Relaxed structures: R-3 CaPdF6(01-12) on R-3m Sr3V2O8(0001)

2 cells of CaPdF6(01-12) on 2 of Sr3V2O8(0001), with [01-1-1] along [1-210]; the film is strained by −2.2% and −4.5% in the plane and +1.5% along its normal. The learned potential PET-MAD placed the film on the substrate, for up to three pairs of terminations. DFT then relaxed up to 6 Å on each side of the interface, with the rest of the substrate held and the rest of the film rigid, and the same atoms of each slab alone.

The interface (10 Ca, 60 F, 48 O, 10 Pd, 18 Sr and 12 V atoms), relaxed in r2SCAN+rVV10:
158
Lattice="5.5787 0 0 0 9.6626 0 0 0 51.84" pbc="T T F"
Sr 5.482 0.011 6.516
Sr 2.693 4.842 6.516
O 2.416 0.122 6.758
O 5.205 4.954 6.758
O 4.235 2.178 6.946
O 1.445 7.01 6.946
O 1.511 2.726 7.146
O 4.301 7.558 7.146
V 2.739 1.606 7.529
V 5.528 6.438 7.529
O 2.981 4.674 8.796
O 0.191 9.505 8.796
Sr 5.414 3.414 8.934
Sr 2.624 8.245 8.934
O 2.885 1.289 9.202
O 0.095 6.12 9.202
V 5.573 0.002 10.474
V 2.783 4.833 10.474
O 5.508 1.635 10.969
O 1.397 3.992 11.006
O 2.719 6.466 10.969
O 4.187 8.823 11.006
O 4.156 4.078 11.141
O 1.367 8.909 11.141
Sr 2.789 1.61 11.614
Sr 0 6.442 11.614
Sr 0 3.221 13.034
Sr 2.789 8.052 13.034
O 1.395 0.806 13.632
O 4.183 0.806 13.632
O 2.789 3.22 13.632
O 1.394 5.637 13.632
O 4.185 5.637 13.632
O 0 8.051 13.632
V 0 0 14.217
V 2.789 4.831 14.217
O 0 3.221 15.444
O 2.789 8.052 15.444
Sr 2.789 1.61 15.68
Sr 0 6.442 15.68
O 0 0 15.916
O 2.789 4.831 15.916
V 0 3.221 17.143
V 2.789 8.052 17.143
O 2.789 0.001 17.727
O 1.395 2.415 17.727
O 4.183 2.415 17.727
O 0 4.832 17.727
O 1.394 7.247 17.727
O 4.185 7.247 17.727
Sr 0 0 18.326
Sr 2.789 4.831 18.326
Sr 2.789 1.61 19.746
Sr 0 6.442 19.746
O 1.263 4.036 20.192
O 1.538 8.881 20.24
O 2.864 6.405 20.35
O 5.489 1.586 20.421
O 4.046 3.931 20.382
O 4.317 8.757 20.412
V 5.513 3.229 20.898
V 2.858 8.021 20.911
O 0.338 6.497 22.107
O 2.396 1.575 22.206
Sr 2.469 4.752 22.39
Sr 0.34 9.569 22.421
O 0.124 3.485 22.563
O 2.694 8.065 22.597
V 5.519 6.461 23.769
V 2.876 1.573 23.863
O 4.568 1.323 23.962
O 4.101 5.577 24.101
O 5.302 8.03 24.352
O 2.544 3.113 24.491
O 1.232 5.705 24.603
O 2.005 0.384 24.722
Sr 5.45 3.474 24.951
Sr 2.803 7.718 24.998
F 5.002 1.72 26.658
F 3.957 6.258 26.889
F 3.915 8.885 27.097
F 1.199 7.643 27.194
F 0.57 3.965 27.449
F 3.44 3.666 27.658
Pd 4.87 7.505 28.098
Pd 4.951 2.671 28.292
Ca 2.163 5.449 28.258
Ca 2.083 9.525 28.349
F 0.907 1.703 28.87
F 3.749 1.375 28.974
F 0.142 6.104 29.082
F 3.099 7.395 29.088
F 0.091 8.705 29.437
F 4.956 3.636 29.966
F 2.341 4.778 30.425
F 2.372 9.492 30.535
F 4.495 1.24 31.541
F 1.917 2.32 31.459
F 4.43 6.182 31.479
F 1.858 7.14 31.47
Ca 5.513 8.066 32.016
Pd 2.747 0.753 32.148
Ca 5.528 3.168 32.099
Pd 2.732 5.588 32.129
F 1.05 0.173 32.773
F 3.592 4.039 32.814
F 1.05 5.004 32.773
F 3.592 8.87 32.814
F 3.08 1.57 33.821
F 3.08 6.401 33.821
F 0.204 2.373 34.239
F 0.204 7.204 34.239
F 5.274 4.734 35.249
F 5.274 9.565 35.249
F 2.235 3.77 35.286
F 2.235 8.601 35.286
Ca 3.335 0.765 35.937
Pd 0.546 3.178 35.94
Ca 3.335 5.597 35.937
Pd 0.546 8.009 35.94
F 1.399 1.623 36.633
F 4.436 2.588 36.592
F 1.399 6.454 36.633
F 4.436 7.42 36.592
F 0.887 3.985 37.641
F 0.887 8.817 37.641
F 3.589 4.788 38.058
F 3.589 9.62 38.058
F 0.042 1.354 39.105
F 3.081 2.318 39.068
F 0.042 6.185 39.105
F 3.081 7.149 39.068
Pd 3.932 0.762 39.759
Ca 1.142 3.181 39.756
Pd 3.932 5.594 39.759
Ca 1.142 8.012 39.756
F 2.227 0.206 40.412
F 2.227 5.037 40.412
F 4.79 4.044 40.456
F 4.79 8.875 40.456
F 4.269 1.625 41.43
F 4.269 6.456 41.43
F 1.376 2.558 41.947
F 1.376 7.389 41.947
F 3.533 3.947 42.937
F 3.533 8.778 42.937
F 0.965 0.133 42.984
F 0.965 4.965 42.984
Ca 4.595 1.03 43.526
Ca 4.595 5.861 43.526
Pd 1.837 3.402 43.64
Pd 1.837 8.233 43.64
F 2.698 1.839 44.312
F 0.136 2.842 44.347
F 2.698 6.67 44.312
F 0.136 7.674 44.347
F 2.293 4.247 45.254
F 2.293 9.079 45.254

The strained slab of R-3 CaPdF6(01-12) alone (10 Ca, 60 F and 10 Pd atoms), relaxed in r2SCAN+rVV10:
80
Lattice="5.5787 0 0 0 9.6626 0 0 0 32" pbc="T T F"
F 4.128 1.605 6.871
F 3.889 8.53 6.904
F 0.016 6.199 7.013
F 0.734 3.468 7.084
F 3.642 4.138 7.58
F 1.003 8.538 7.622
Ca 2.603 0.328 8.22
Pd 4.875 2.791 8.156
Pd 4.995 7.607 8.155
Ca 1.734 5.155 8.3
F 0.55 1.45 8.702
F 3.392 6.702 8.669
F 3.444 2.164 9.25
F 4.513 8.947 9.446
F 0.493 6.762 9.489
F 5.575 3.919 9.573
F 2.431 4.665 10.365
F 2.162 9.501 10.39
F 4.464 1.202 11.432
F 1.864 2.255 11.387
F 4.453 6.077 11.422
F 1.948 7.133 11.447
Ca 5.51 8.01 11.817
Pd 2.715 0.681 12.035
Ca 5.502 3.136 11.963
Pd 2.74 5.522 12.045
F 1.041 0.1 12.662
F 3.583 3.966 12.703
F 1.041 4.931 12.662
F 3.583 8.798 12.703
F 3.071 1.497 13.71
F 3.071 6.329 13.71
F 0.195 2.3 14.128
F 0.195 7.132 14.128
F 5.265 4.662 15.138
F 5.265 9.493 15.138
F 2.226 3.697 15.175
F 2.226 8.528 15.175
Ca 3.326 0.693 15.826
Pd 0.537 3.106 15.829
Ca 3.326 5.524 15.826
Pd 0.537 7.937 15.829
F 1.39 1.551 16.522
F 4.427 2.516 16.481
F 1.39 6.382 16.522
F 4.427 7.347 16.481
F 0.878 3.913 17.53
F 0.878 8.744 17.53
F 3.58 4.716 17.947
F 3.58 9.547 17.947
F 0.033 1.282 18.994
F 3.072 2.246 18.957
F 0.033 6.113 18.994
F 3.072 7.077 18.957
Pd 3.923 0.69 19.648
Ca 1.133 3.109 19.645
Pd 3.923 5.521 19.648
Ca 1.133 7.94 19.645
F 2.218 0.133 20.301
F 4.781 3.971 20.345
F 2.218 4.965 20.301
F 4.781 8.803 20.345
F 4.26 1.553 21.319
F 4.26 6.384 21.319
F 1.367 2.485 21.836
F 1.367 7.317 21.836
F 3.524 3.875 22.826
F 3.524 8.706 22.826
F 0.956 0.061 22.873
F 0.956 4.892 22.873
Ca 4.586 0.958 23.415
Ca 4.586 5.789 23.415
Pd 1.828 3.329 23.529
Pd 1.828 8.161 23.529
F 2.689 1.767 24.201
F 0.127 2.77 24.236
F 2.689 6.598 24.201
F 0.127 7.601 24.236
F 2.284 4.175 25.143
F 2.284 9.006 25.143
